Relaxed structures from a DFT study of interstitial P in ScAl7N8 (Cm)

They can include metastable forms and reference structures, such as a clean host or a free molecule. Learned potentials proposed many of the starting structures, and made any amorphous part.

A periodic cell (Al28N32PSc4, atomic moments summing to 0.5 μB), relaxed in r2SCAN:
65
Lattice="-5.0116 6.3218 5.4805 5.0116 6.3218 -5.4805 -5.0257 6.3218 -5.484" pbc="T T T"
Al 0.022 11.066 -8.272
Al -2.442 9.476 -7.78
N -0.602 9.477 -7.499
Al 2.458 9.476 -7.408
Al -2.423 12.6 -7.31
N -0.527 12.613 -7.308
P -3.59 9.48 -5.874
N -2.874 6.37 -5.457
Sc -4.969 6.45 -5.463
Sc -0.132 9.474 -5.468
N 2.132 9.476 -5.488
Sc -4.966 12.501 -5.461
N -2.871 12.584 -5.458
Al -4.984 15.798 -5.482
N -3.045 15.798 -5.467
N -2.248 9.477 -4.903
Al -2.468 14.216 -4.568
N -5.555 14.259 -4.573
N -5.557 17.336 -4.574
Al 2.348 7.827 -4.459
N -0.344 7.708 -4.422
N -5.831 7.919 -4.386
N -5.832 11.036 -4.385
N -0.342 11.244 -4.423
Al -2.224 7.731 -4.341
Al -2.223 11.222 -4.341
N 1.95 4.817 -2.905
N -3.108 4.738 -2.773
Al 0.015 4.739 -2.765
Al -4.99 14.209 -2.79
N -3.109 14.215 -2.773
Al -5.011 7.903 -2.726
N -3.088 7.851 -2.681
Al -5.01 11.05 -2.726
N -3.086 11.103 -2.681
Al 0.071 7.851 -2.631
N 1.934 7.873 -2.608
Al 0.072 11.101 -2.631
N -0.68 3.155 -1.925
N -0.623 6.271 -1.897
N -5.611 9.477 -1.916
Al -2.441 9.476 -1.879
N -0.623 12.681 -1.9
Al -2.508 6.268 -1.827
Al -7.494 9.477 -1.811
N -0.532 9.476 -1.838
Al -7.435 12.675 -1.827
N -5.539 12.661 -1.827
Al -2.509 12.687 -1.826
N -3.056 6.323 -0.039
Al -4.957 6.37 -0.006
Sc -4.968 9.476 0.003
N -2.893 9.476 -0.045
Al -4.957 12.583 -0.005
N -3.056 12.63 -0.038
Al -0.776 3.156 0.087
Al -2.407 7.865 0.811
Al -2.408 11.087 0.812
Al -7.48 11.06 0.912
Al -2.665 4.803 1.021
N -5.611 7.823 0.96
N -5.612 11.129 0.96
N -3.061 7.813 2.575
Al -4.996 7.892 2.716
N -3.078 4.758 2.872

A periodic cell (Al28N32PSc4, charge -2, atomic moments summing to 0.5 μB), relaxed in r2SCAN:
65
Lattice="-5.0116 6.3218 5.4805 5.0116 6.3218 -5.4805 -5.0257 6.3218 -5.484" pbc="T T T"
Al -0.003 11.039 -8.121
N -0.601 9.433 -7.368
Al -2.473 9.456 -7.285
Al -2.411 12.668 -7.336
N -0.523 12.684 -7.306
P 2.114 6.545 -5.61
Sc 4.677 6.387 -5.53
Sc 0.118 9.323 -5.475
N -3.032 9.494 -5.481
Al -4.939 9.554 -5.47
N 2.186 9.624 -5.478
Sc -4.92 12.661 -5.507
N -2.855 12.667 -5.497
N -3.18 15.777 -5.543
Al -2.394 14.318 -4.651
Al -2.392 11.049 -4.627
N -0.514 11.094 -4.595
Al -2.613 7.905 -4.513
N -5.548 11.043 -4.49
N -5.566 14.258 -4.475
N -0.746 7.791 -4.448
N -5.419 8.141 -4.388
Al 2.766 8.234 -4.387
N -5.465 17.232 -4.43
N -3.023 14.324 -2.874
Al 0.049 4.792 -2.843
Al 0.036 7.884 -2.767
Al 0.102 11.048 -2.828
N -3.038 11.05 -2.832
N -3.058 7.93 -2.665
N 1.965 7.962 -2.69
Al -4.966 11.102 -2.713
Al -4.949 14.208 -2.714
N -3.169 4.749 -2.59
N 2.015 4.721 -2.631
Al -4.929 7.976 -2.636
Al -2.315 12.696 -2.229
N -0.461 12.65 -2.148
N -0.58 6.326 -1.944
N -0.5 9.501 -1.887
N -5.613 9.551 -1.867
Al -7.558 12.664 -1.854
Al -2.37 3.188 -1.839
N -0.459 3.18 -1.826
Al -2.477 6.325 -1.83
Al -7.507 9.542 -1.794
Al -2.387 9.51 -1.849
N -5.653 12.65 -1.834
Al -4.957 6.347 0.01
N -3.01 6.352 0.014
N -2.747 9.395 -0.024
Al -0.044 9.437 -0.003
Sc -4.87 9.714 0.043
N -8.032 12.654 -0.019
Al -5.62 12.474 0.139
N -3.991 11.711 0.436
Al -2.398 4.825 0.927
N -5.521 7.899 0.892
Al -2.402 7.878 0.936
Al -2.373 10.911 1.032
Al -7.877 11.016 0.995
N -6.093 10.931 1.157
N -3.03 4.752 2.714
N -3.042 7.928 2.722
Al -4.923 7.953 2.664
